Relaxed structures from a DFT study of the hcp Ru(0001) / I4/mmm Al4Ca(100) junction

They can include metastable forms and reference structures, such as a clean host or a free molecule. Learned potentials proposed many of the starting structures, and made any amorphous part.

The stack (80 Al, 20 Ca and 144 Ru atoms), relaxed in r2SCAN under constraints:
244
Lattice="11.8944 0 0 5.5084 15.8721 0 0 0 33" pbc="T T F"
Ru 3.133 0.363 6.5
Ru 7.835 0.91 6.5
Ru 0.642 1.457 6.5
Ru 5.344 2.005 6.5
Ru 10.045 2.552 6.5
Ru 2.853 3.099 6.5
Ru 7.554 3.646 6.5
Ru 12.256 4.194 6.5
Ru 5.063 4.741 6.5
Ru 9.765 5.288 6.5
Ru 2.572 5.836 6.5
Ru 7.274 6.383 6.5
Ru 11.975 6.93 6.5
Ru 4.782 7.478 6.5
Ru 9.484 8.025 6.5
Ru 14.186 8.572 6.5
Ru 6.993 9.12 6.5
Ru 11.694 9.667 6.5
Ru 4.502 10.214 6.5
Ru 9.203 10.762 6.5
Ru 13.905 11.309 6.5
Ru 6.712 11.856 6.5
Ru 11.414 12.404 6.5
Ru 16.115 12.951 6.5
Ru 8.922 13.498 6.5
Ru 13.624 14.045 6.5
Ru 6.431 14.593 6.5
Ru 11.133 15.14 6.5
Ru 15.835 15.687 6.5
Ru 0.001 0.002 8.615
Ru 4.703 0.55 8.615
Ru 9.404 1.097 8.615
Ru 2.211 1.644 8.615
Ru 6.913 2.192 8.615
Ru 11.615 2.739 8.615
Ru 4.422 3.286 8.615
Ru 9.123 3.833 8.615
Ru 1.931 4.381 8.615
Ru 6.632 4.928 8.615
Ru 11.334 5.475 8.615
Ru 4.141 6.023 8.615
Ru 8.843 6.57 8.615
Ru 13.544 7.117 8.615
Ru 6.352 7.665 8.615
Ru 11.053 8.212 8.615
Ru 3.86 8.759 8.615
Ru 8.562 9.307 8.615
Ru 13.264 9.854 8.615
Ru 6.071 10.401 8.615
Ru 10.772 10.949 8.615
Ru 15.474 11.496 8.615
Ru 8.281 12.043 8.615
Ru 12.983 12.591 8.615
Ru 5.79 13.138 8.615
Ru 10.492 13.685 8.615
Ru 15.193 14.232 8.615
Ru 8.001 14.78 8.615
Ru 12.702 15.327 8.615
Ru 3.144 0.38 10.743
Ru 7.833 0.91 10.731
Ru 0.65 1.474 10.733
Ru 5.35 1.998 10.738
Ru 10.061 2.555 10.746
Ru 2.852 3.103 10.747
Ru 7.561 3.637 10.746
Ru 12.262 4.188 10.743
Ru 5.065 4.746 10.738
Ru 9.78 5.283 10.728
Ru 2.577 5.831 10.744
Ru 7.271 6.388 10.729
Ru 11.984 6.914 10.723
Ru 4.786 7.482 10.735
Ru 9.487 8.022 10.71
Ru 6.982 9.11 10.725
Ru 11.713 9.668 10.726
Ru 4.495 10.212 10.733
Ru 9.216 10.773 10.718
Ru 13.901 11.309 10.729
Ru 6.716 11.853 10.722
Ru 11.418 12.409 10.748
Ru 16.104 12.949 10.731
Ru 8.93 13.499 10.724
Ru 13.608 14.04 10.738
Ru 6.439 14.605 10.72
Ru 11.129 15.143 10.745
Ru 15.83 15.685 10.735
Ru 14.194 8.571 10.751
Ru 11.889 0.013 12.811
Ru 9.392 1.075 12.842
Ru 4.454 3.278 12.828
Ru 6.647 4.94 12.837
Ru 4.168 6.043 12.845
Ru 8.846 6.584 12.807
Ru 11.052 8.202 12.796
Ru 8.56 9.317 12.784
Ru 6.08 10.406 12.824
Ru 10.779 10.941 12.833
Ru 15.456 11.491 12.842
Ru 8.283 12.045 12.819
Ru 5.796 13.142 12.793
Ru 15.167 14.226 12.836
Ru 8.016 14.787 12.827
Ru 4.715 0.548 12.898
Ru 2.199 1.641 12.893
Ru 6.921 2.173 12.876
Ru 11.653 2.768 12.889
Ru 9.132 3.85 12.855
Ru 1.89 4.393 12.881
Ru 11.371 5.449 12.859
Ru 13.536 7.113 12.861
Ru 6.348 7.666 12.884
Ru 3.883 8.745 12.872
Ru 13.291 9.86 12.876
Ru 12.987 12.569 12.892
Ru 10.473 13.692 12.877
Ru 12.695 15.322 12.854
Ru 9.467 8.059 14.8
Ru 6.439 14.59 14.785
Ru 7.876 0.873 14.947
Ru 10.034 2.54 14.904
Ru 2.899 3.124 14.898
Ru 5.033 4.739 14.888
Ru 9.764 5.354 14.886
Ru 2.619 5.865 14.929
Ru 11.934 6.961 14.918
Ru 7.051 9.173 14.908
Ru 11.691 9.584 14.895
Ru 4.551 10.269 14.899
Ru 9.18 10.733 14.863
Ru 6.682 11.89 14.895
Ru 16.146 12.958 14.895
Ru 8.825 13.472 14.921
Ru 15.879 15.664 14.931
Ru 3.113 0.341 14.986
Ru 0.645 1.341 14.958
Ru 5.344 2.022 14.96
Ru 7.547 3.667 14.965
Ru 7.349 6.422 14.958
Ru 4.81 7.465 15.006
Ru 14.217 8.549 14.99
Ru 13.938 11.312 14.99
Ru 11.371 12.395 14.96
Ru 13.576 14.027 14.955
Ru 11.147 15.102 14.992
Ca 12.218 4.118 16.241
Al 9.759 1.137 16.932
Al 2.424 1.845 16.942
Al 9.131 3.965 16.889
Al 3.54 4.589 16.927
Al 6.426 5.012 16.931
Al 10.747 10.705 16.858
Al 15.157 14.12 16.916
Al 4.823 0.574 16.992
Al 7.065 2.112 16.962
Al 13.456 6.934 16.968
Al 6.571 7.817 17.004
Al 4.019 9.004 16.954
Al 13.199 9.716 16.961
Al 4.961 11.774 16.961
Al 12.834 12.606 16.998
Al 10.207 13.694 16.986
Ca 9.956 7.209 17.412
Ca 7.908 11.007 17.436
Ca 6.499 14.951 17.462
Ca 12.659 15.184 19.13
Al 8.69 2.305 19.236
Al 12.09 5.766 19.227
Al 5.435 9.884 19.189
Al 11.018 12.252 19.226
Al 3.592 0.233 19.331
Al 10.859 0.787 19.345
Al 1.333 1.713 19.306
Al 2.271 4.168 19.296
Al 9.679 4.751 19.325
Al 7.301 5.996 19.283
Al 12.508 8.393 19.271
Al 10.164 9.72 19.308
Al 8.644 13.489 19.272
Ca 5.384 3.126 19.447
Al 7.766 8.609 19.355
Al 6.166 12.475 19.367
Ca 3.938 7.002 19.461
Ca 14.285 11.179 19.544
Al 15.94 14.056 19.468
Al 5.084 0.7 21.514
Al 7.432 1.661 21.507
Al 2.849 2.114 21.468
Al 8.161 4.19 21.455
Al 5.915 5.561 21.544
Ca 9.916 7.163 21.515
Al 11.596 10.117 21.5
Al 12.207 12.66 21.545
Al 9.973 14.034 21.485
Ca 6.615 15.08 21.513
Al 9.636 0.235 21.57
Ca 11.457 3.198 21.592
Al 3.561 4.642 21.579
Al 13.258 6.103 21.559
Al 6.461 8.114 21.56
Al 13.812 8.658 21.552
Al 4.265 9.569 21.554
Ca 8.2 11.095 21.59
Al 4.841 12.13 21.589
Al 14.525 13.58 21.601
Al 3.733 0.24 23.74
Al 11.071 0.719 23.74
Al 1.513 1.665 23.74
Al 8.851 2.145 23.74
Ca 5.494 3.176 23.74
Al 2.136 4.208 23.74
Al 9.475 4.687 23.74
Al 11.811 5.633 23.74
Al 7.255 6.113 23.74
Ca 3.897 7.144 23.74
Al 12.434 8.176 23.74
Al 7.878 8.655 23.74
Al 10.214 9.601 23.74
Al 5.658 10.081 23.74
Ca 14.195 11.112 23.74
Al 10.838 12.144 23.74
Al 6.282 12.623 23.74
Al 8.618 13.569 23.74
Al 15.956 14.049 23.74
Ca 12.599 15.08 23.74
Al 9.68 0.24 25.941
Al 5.124 0.719 25.941
Al 7.46 1.665 25.941
Al 2.904 2.145 25.941
Ca 11.441 3.176 25.941
Al 8.084 4.208 25.941
Al 3.528 4.687 25.941
Al 5.863 5.633 25.941
Al 13.202 6.113 25.941
Ca 9.844 7.144 25.941
Al 6.487 8.176 25.941
Al 13.825 8.655 25.941
Al 4.267 9.601 25.941
Al 11.605 10.081 25.941
Ca 8.248 11.112 25.941
Al 4.891 12.144 25.941
Al 12.229 12.623 25.941
Al 14.565 13.569 25.941
Al 10.009 14.049 25.941
Ca 6.651 15.08 25.941

The stack (84 Al, 21 Ca and 144 Ru atoms), relaxed in r2SCAN under constraints:
249
Lattice="11.8944 0 0 5.5084 15.8721 0 0 0 33" pbc="T T F"
Ru 3.133 0.363 6.5
Ru 7.835 0.91 6.5
Ru 0.642 1.457 6.5
Ru 5.344 2.005 6.5
Ru 10.045 2.552 6.5
Ru 2.853 3.099 6.5
Ru 7.554 3.646 6.5
Ru 12.256 4.194 6.5
Ru 5.063 4.741 6.5
Ru 9.765 5.288 6.5
Ru 2.572 5.836 6.5
Ru 7.274 6.383 6.5
Ru 11.975 6.93 6.5
Ru 4.782 7.478 6.5
Ru 9.484 8.025 6.5
Ru 14.186 8.572 6.5
Ru 6.993 9.12 6.5
Ru 11.694 9.667 6.5
Ru 4.502 10.214 6.5
Ru 9.203 10.762 6.5
Ru 13.905 11.309 6.5
Ru 6.712 11.856 6.5
Ru 11.414 12.404 6.5
Ru 16.115 12.951 6.5
Ru 8.922 13.498 6.5
Ru 13.624 14.045 6.5
Ru 6.431 14.593 6.5
Ru 11.133 15.14 6.5
Ru 15.835 15.687 6.5
Ru 0.001 0.002 8.615
Ru 4.703 0.55 8.615
Ru 9.404 1.097 8.615
Ru 2.211 1.644 8.615
Ru 6.913 2.192 8.615
Ru 11.615 2.739 8.615
Ru 4.422 3.286 8.615
Ru 9.123 3.833 8.615
Ru 1.931 4.381 8.615
Ru 6.632 4.928 8.615
Ru 11.334 5.475 8.615
Ru 4.141 6.023 8.615
Ru 8.843 6.57 8.615
Ru 13.544 7.117 8.615
Ru 6.352 7.665 8.615
Ru 11.053 8.212 8.615
Ru 3.86 8.759 8.615
Ru 8.562 9.307 8.615
Ru 13.264 9.854 8.615
Ru 6.071 10.401 8.615
Ru 10.772 10.949 8.615
Ru 15.474 11.496 8.615
Ru 8.281 12.043 8.615
Ru 12.983 12.591 8.615
Ru 5.79 13.138 8.615
Ru 10.492 13.685 8.615
Ru 15.193 14.232 8.615
Ru 8.001 14.78 8.615
Ru 12.702 15.327 8.615
Ru 3.144 0.374 10.744
Ru 7.828 0.916 10.749
Ru 0.656 1.459 10.747
Ru 10.047 2.551 10.738
Ru 2.861 3.098 10.747
Ru 7.552 3.64 10.746
Ru 12.263 4.193 10.744
Ru 5.067 4.729 10.741
Ru 9.766 5.287 10.735
Ru 2.579 5.825 10.746
Ru 7.271 6.372 10.734
Ru 11.975 6.924 10.728
Ru 4.788 7.461 10.725
Ru 9.496 8.019 10.718
Ru 14.185 8.565 10.708
Ru 6.986 9.118 10.715
Ru 11.697 9.647 10.719
Ru 4.503 10.218 10.72
Ru 9.202 10.76 10.699
Ru 13.911 11.311 10.721
Ru 6.7 11.856 10.712
Ru 11.418 12.42 10.715
Ru 16.113 12.949 10.726
Ru 8.927 13.513 10.729
Ru 13.622 14.054 10.735
Ru 6.427 14.597 10.734
Ru 11.136 15.154 10.742
Ru 15.826 15.693 10.732
Ru 5.346 2.005 10.753
Ru 8.844 6.588 12.841
Ru 13.54 7.128 12.835
Ru 6.364 7.677 12.827
Ru 3.858 8.754 12.797
Ru 8.56 9.288 12.788
Ru 13.265 9.853 12.806
Ru 6.078 10.4 12.831
Ru 10.792 10.943 12.775
Ru 15.473 11.489 12.83
Ru 8.266 12.043 12.781
Ru 12.987 12.579 12.815
Ru 5.784 13.115 12.839
Ru 10.491 13.677 12.834
Ru 15.203 14.223 12.833
Ru 7.998 14.783 12.835
Ru 11.875 0.001 12.856
Ru 4.711 0.59 12.886
Ru 9.39 1.1 12.851
Ru 2.235 1.647 12.895
Ru 6.871 2.181 12.87
Ru 11.62 2.738 12.853
Ru 4.432 3.241 12.882
Ru 9.134 3.83 12.852
Ru 1.942 4.378 12.867
Ru 6.635 4.916 12.865
Ru 11.338 5.492 12.861
Ru 4.158 6.014 12.862
Ru 11.064 8.208 12.853
Ru 12.701 15.336 12.886
Ru 9.235 10.751 14.731
Ru 14.19 8.611 14.815
Ru 0.637 1.469 14.948
Ru 10.056 2.535 14.946
Ru 5.061 4.701 14.946
Ru 9.751 5.328 14.928
Ru 2.565 5.912 14.919
Ru 7.282 6.434 14.942
Ru 4.787 7.541 14.888
Ru 9.496 8.113 14.928
Ru 7.038 9.158 14.945
Ru 11.728 9.716 14.937
Ru 4.488 10.176 14.9
Ru 13.897 11.267 14.906
Ru 6.76 11.819 14.915
Ru 11.412 12.342 14.864
Ru 8.886 13.428 14.896
Ru 13.64 13.96 14.906
Ru 6.439 14.554 14.913
Ru 11.104 15.097 14.923
Ru 15.768 15.665 14.942
Ru 3.115 0.304 14.991
Ru 7.813 0.92 15.033
Ru 2.864 3.121 15.022
Ru 7.565 3.662 14.963
Ru 12.242 4.207 14.963
Ru 12.01 6.989 14.981
Ru 16.113 12.905 14.956
Al 4.217 6.155 16.771
Al 10.451 13.516 16.79
Al 9.178 3.91 16.911
Al 1.8 4.613 16.917
Al 12.783 15.134 16.859
Al 17.381 15.815 16.86
Al 2.173 1.603 17.019
Al 6.687 5.016 16.962
Al 11.262 5.61 17.015
Al 8.812 6.802 16.955
Al 6.329 7.803 17.002
Al 11.046 8.403 17.01
Al 5.969 10.365 16.954
Al 15.39 11.186 16.979
Al 5.768 13.002 16.984
Al 15.156 14.045 17.017
Al 7.918 14.565 16.997
Al 9.458 1.095 17.081
Al 7.017 2.296 17.065
Al 11.62 2.768 17.075
Ca 8.931 10.882 17.28
Ca 14.041 8.007 17.563
Ca 12.525 11.624 17.597
Ca 4.812 0.357 17.658
Ca 4.213 3.634 17.958
Al 5.07 9.063 19.342
Al 1.237 2.993 19.422
Al 4.52 6.468 19.408
Al 13.026 14.305 19.415
Al 8.239 0.967 19.525
Al 2.084 5.485 19.499
Al 11.61 6.727 19.461
Al 14.59 10.331 19.516
Al 15.303 12.88 19.486
Al 10.587 13.347 19.451
Al 12.092 9.302 19.555
Al 5.979 2.253 19.705
Al 6.628 4.834 19.668
Al 8.365 14.788 19.68
Al 3.375 1.506 19.844
Ca 9.919 3.9 19.832
Ca 8.271 7.95 19.837
Ca 16.955 15.809 19.824
Ca 6.658 11.879 19.895
Al 10.048 10.852 19.989
Al 12.538 4.958 21.705
Al 14.325 14.821 21.711
Al 9.523 1.471 21.839
Al 11.874 2.427 21.798
Al 7.33 2.9 21.835
Al 7.953 5.453 21.843
Al 10.314 6.39 21.782
Al 5.697 6.817 21.773
Ca 14.267 7.868 21.777
Al 6.209 9.382 21.773
Al 4.021 10.832 21.752
Ca 12.659 11.885 21.794
Al 9.307 12.859 21.791
Al 4.641 13.372 21.799
Ca 11.018 15.767 21.846
Ca 3.946 3.958 21.854
Al 10.827 8.964 21.869
Al 7.028 14.237 21.873
Al 2.083 0.903 21.95
Al 8.543 10.328 21.974
Al 8.118 0.98 24.021
Al 3.562 1.46 24.021
Al 5.898 2.406 24.021
Al 1.342 2.885 24.021
Ca 9.879 3.917 24.021
Al 6.522 4.948 24.021
Al 1.965 5.428 24.021
Al 4.301 6.374 24.021
Al 11.64 6.853 24.021
Ca 8.282 7.885 24.021
Al 4.925 8.916 24.021
Al 12.263 9.396 24.021
Al 14.599 10.342 24.021
Al 10.043 10.821 24.021
Ca 6.686 11.853 24.021
Al 15.223 12.884 24.021
Al 10.667 13.364 24.021
Al 13.003 14.31 24.021
Al 8.447 14.789 24.021
Ca 16.984 15.821 24.021
Al 2.171 0.98 26.222
Al 9.509 1.46 26.222
Al 11.845 2.406 26.222
Al 7.289 2.885 26.222
Ca 3.932 3.917 26.222
Al 12.469 4.948 26.222
Al 7.913 5.428 26.222
Al 10.248 6.374 26.222
Al 5.692 6.853 26.222
Ca 14.229 7.885 26.222
Al 10.872 8.916 26.222
Al 6.316 9.396 26.222
Al 8.652 10.342 26.222
Al 4.096 10.821 26.222
Ca 12.633 11.853 26.222
Al 9.276 12.884 26.222
Al 4.72 13.364 26.222
Al 7.055 14.31 26.222
Al 14.394 14.789 26.222
Ca 11.036 15.821 26.222

One of the parted halves (145 Ru atoms), relaxed in r2SCAN with the first 58 atoms held:
145
Lattice="11.8944 0 0 5.5084 15.8721 0 0 0 33" pbc="T T F"
Ru 3.133 0.363 6.5
Ru 7.835 0.91 6.5
Ru 0.642 1.457 6.5
Ru 5.344 2.005 6.5
Ru 10.045 2.552 6.5
Ru 2.853 3.099 6.5
Ru 7.554 3.646 6.5
Ru 12.256 4.194 6.5
Ru 5.063 4.741 6.5
Ru 9.765 5.288 6.5
Ru 2.572 5.836 6.5
Ru 7.274 6.383 6.5
Ru 11.975 6.93 6.5
Ru 4.782 7.478 6.5
Ru 9.484 8.025 6.5
Ru 14.186 8.572 6.5
Ru 6.993 9.12 6.5
Ru 11.694 9.667 6.5
Ru 4.502 10.214 6.5
Ru 9.203 10.762 6.5
Ru 13.905 11.309 6.5
Ru 6.712 11.856 6.5
Ru 11.414 12.404 6.5
Ru 16.115 12.951 6.5
Ru 8.922 13.498 6.5
Ru 13.624 14.045 6.5
Ru 6.431 14.593 6.5
Ru 11.133 15.14 6.5
Ru 15.835 15.687 6.5
Ru 0.001 0.002 8.615
Ru 4.703 0.55 8.615
Ru 9.404 1.097 8.615
Ru 2.211 1.644 8.615
Ru 6.913 2.192 8.615
Ru 11.615 2.739 8.615
Ru 4.422 3.286 8.615
Ru 9.123 3.833 8.615
Ru 1.931 4.381 8.615
Ru 6.632 4.928 8.615
Ru 11.334 5.475 8.615
Ru 4.141 6.023 8.615
Ru 8.843 6.57 8.615
Ru 13.544 7.117 8.615
Ru 6.352 7.665 8.615
Ru 11.053 8.212 8.615
Ru 3.86 8.759 8.615
Ru 8.562 9.307 8.615
Ru 13.264 9.854 8.615
Ru 6.071 10.401 8.615
Ru 10.772 10.949 8.615
Ru 15.474 11.496 8.615
Ru 8.281 12.043 8.615
Ru 12.983 12.591 8.615
Ru 5.79 13.138 8.615
Ru 10.492 13.685 8.615
Ru 15.193 14.232 8.615
Ru 8.001 14.78 8.615
Ru 12.702 15.327 8.615
Ru 3.137 0.362 10.731
Ru 7.839 0.91 10.732
Ru 0.646 1.457 10.731
Ru 5.347 2.004 10.73
Ru 10.049 2.551 10.731
Ru 2.856 3.099 10.731
Ru 7.558 3.647 10.731
Ru 12.259 4.193 10.731
Ru 5.066 4.741 10.732
Ru 9.768 5.288 10.732
Ru 2.575 5.835 10.731
Ru 7.277 6.382 10.731
Ru 11.978 6.93 10.731
Ru 4.786 7.477 10.731
Ru 9.487 8.025 10.731
Ru 14.189 8.573 10.731
Ru 6.996 9.12 10.731
Ru 11.698 9.667 10.731
Ru 4.505 10.214 10.731
Ru 9.207 10.761 10.731
Ru 13.908 11.308 10.732
Ru 6.716 11.856 10.731
Ru 11.417 12.404 10.731
Ru 16.118 12.951 10.731
Ru 8.926 13.498 10.731
Ru 13.628 14.045 10.731
Ru 6.435 14.593 10.731
Ru 11.136 15.14 10.732
Ru 15.838 15.687 10.731
Ru 0.001 0.002 12.864
Ru 4.703 0.55 12.865
Ru 9.405 1.096 12.864
Ru 2.212 1.643 12.864
Ru 6.913 2.191 12.864
Ru 11.615 2.738 12.865
Ru 4.422 3.285 12.864
Ru 9.124 3.832 12.865
Ru 1.931 4.38 12.865
Ru 6.633 4.927 12.865
Ru 11.335 5.474 12.864
Ru 4.141 6.023 12.865
Ru 8.843 6.57 12.864
Ru 13.545 7.116 12.864
Ru 6.352 7.664 12.865
Ru 11.053 8.211 12.865
Ru 3.861 8.758 12.864
Ru 8.563 9.306 12.865
Ru 13.264 9.853 12.865
Ru 6.071 10.401 12.865
Ru 10.773 10.948 12.864
Ru 15.475 11.495 12.865
Ru 8.282 12.043 12.864
Ru 12.983 12.59 12.864
Ru 5.791 13.137 12.864
Ru 10.492 13.684 12.865
Ru 15.193 14.232 12.864
Ru 8.001 14.779 12.864
Ru 12.703 15.326 12.864
Ru 3.133 0.359 14.893
Ru 7.835 0.907 14.893
Ru 0.645 1.454 14.893
Ru 5.345 2.001 14.893
Ru 10.045 2.548 14.893
Ru 2.853 3.097 14.894
Ru 7.556 3.643 14.893
Ru 12.256 4.191 14.894
Ru 5.062 4.74 14.894
Ru 9.765 5.287 14.894
Ru 2.572 5.832 14.893
Ru 7.273 6.379 14.894
Ru 11.977 6.928 14.894
Ru 4.784 7.476 14.893
Ru 9.484 8.022 14.893
Ru 14.185 8.57 14.893
Ru 6.994 9.118 14.894
Ru 11.695 9.665 14.893
Ru 4.501 10.211 14.893
Ru 9.203 10.759 14.894
Ru 13.907 11.307 14.893
Ru 6.713 11.852 14.893
Ru 11.413 12.4 14.893
Ru 16.117 12.949 14.893
Ru 8.924 13.497 14.894
Ru 13.625 14.043 14.893
Ru 6.43 14.591 14.893
Ru 11.134 15.139 14.893
Ru 15.835 15.684 14.893

One of the parted halves (80 Al and 20 Ca atoms), relaxed in r2SCAN with the first 40 atoms held:
100
Lattice="11.8944 0 0 5.5084 15.8721 0 0 0 33" pbc="T T F"
Ca 8.812 0.993 24.03
Al 5.455 2.025 24.03
Al 0.899 2.504 24.03
Al 3.235 3.45 24.03
Al 10.573 3.93 24.03
Ca 7.216 4.961 24.03
Al 3.858 5.993 24.03
Al 11.197 6.473 24.03
Al 13.533 7.418 24.03
Al 8.977 7.898 24.03
Ca 5.619 8.929 24.03
Al 14.156 9.961 24.03
Al 9.6 10.441 24.03
Al 11.936 11.386 24.03
Al 7.38 11.866 24.03
Ca 15.917 12.897 24.03
Al 12.56 13.929 24.03
Al 8.004 14.409 24.03
Al 10.34 15.354 24.03
Al 5.784 15.834 24.03
Ca 2.865 0.993 26.231
Al 11.402 2.025 26.231
Al 6.846 2.504 26.231
Al 9.182 3.45 26.231
Al 4.626 3.93 26.231
Ca 13.163 4.961 26.231
Al 9.806 5.993 26.231
Al 5.25 6.473 26.231
Al 7.585 7.418 26.231
Al 3.029 7.898 26.231
Ca 11.566 8.929 26.231
Al 8.209 9.961 26.231
Al 3.653 10.441 26.231
Al 5.989 11.386 26.231
Al 13.327 11.866 26.231
Ca 9.97 12.897 26.231
Al 6.613 13.929 26.231
Al 13.951 14.409 26.231
Al 16.287 15.354 26.231
Al 11.731 15.834 26.231
Al 6.796 2.516 17.267
Al 9.23 3.439 17.269
Al 5.199 6.483 17.266
Al 7.633 7.408 17.27
Al 15.496 10.451 17.265
Al 6.036 11.375 17.271
Al 13.899 14.419 17.266
Al 16.334 15.343 17.27
Al 11.411 2.004 17.492
Al 4.614 3.95 17.491
Al 9.815 5.973 17.493
Al 3.017 7.918 17.49
Al 8.218 9.942 17.493
Al 13.315 11.885 17.49
Al 6.621 13.908 17.493
Al 11.719 15.854 17.492
Ca 2.865 0.993 17.595
Ca 13.163 4.961 17.595
Ca 11.564 8.93 17.595
Ca 9.971 12.897 17.596
Ca 8.811 0.993 19.596
Al 5.529 2.032 19.573
Al 10.498 3.923 19.572
Ca 7.215 4.961 19.595
Al 3.932 6 19.572
Al 8.902 7.891 19.573
Ca 5.617 8.929 19.595
Al 14.23 9.969 19.572
Al 7.305 11.858 19.573
Ca 15.915 12.897 19.596
Al 12.634 13.937 19.572
Al 5.709 15.826 19.573
Al 0.883 2.522 19.651
Al 3.249 3.432 19.651
Al 11.182 6.491 19.651
Al 13.547 7.401 19.651
Al 9.585 10.459 19.652
Al 11.951 11.368 19.652
Al 7.989 14.426 19.651
Al 10.354 15.336 19.652
Ca 2.865 0.993 21.841
Al 11.385 2.01 21.836
Al 6.841 2.516 21.82
Al 9.187 3.44 21.819
Al 4.642 3.944 21.836
Ca 13.163 4.961 21.841
Al 9.789 5.979 21.835
Al 5.244 6.483 21.819
Al 7.59 7.408 21.819
Al 3.046 7.912 21.835
Ca 11.567 8.93 21.842
Al 8.192 9.947 21.836
Al 3.648 10.451 21.82
Al 5.994 11.376 21.82
Al 13.344 11.88 21.836
Ca 9.97 12.898 21.842
Al 6.596 13.914 21.835
Al 13.945 14.419 21.82
Al 16.292 15.344 21.82
Al 11.747 15.849 21.836
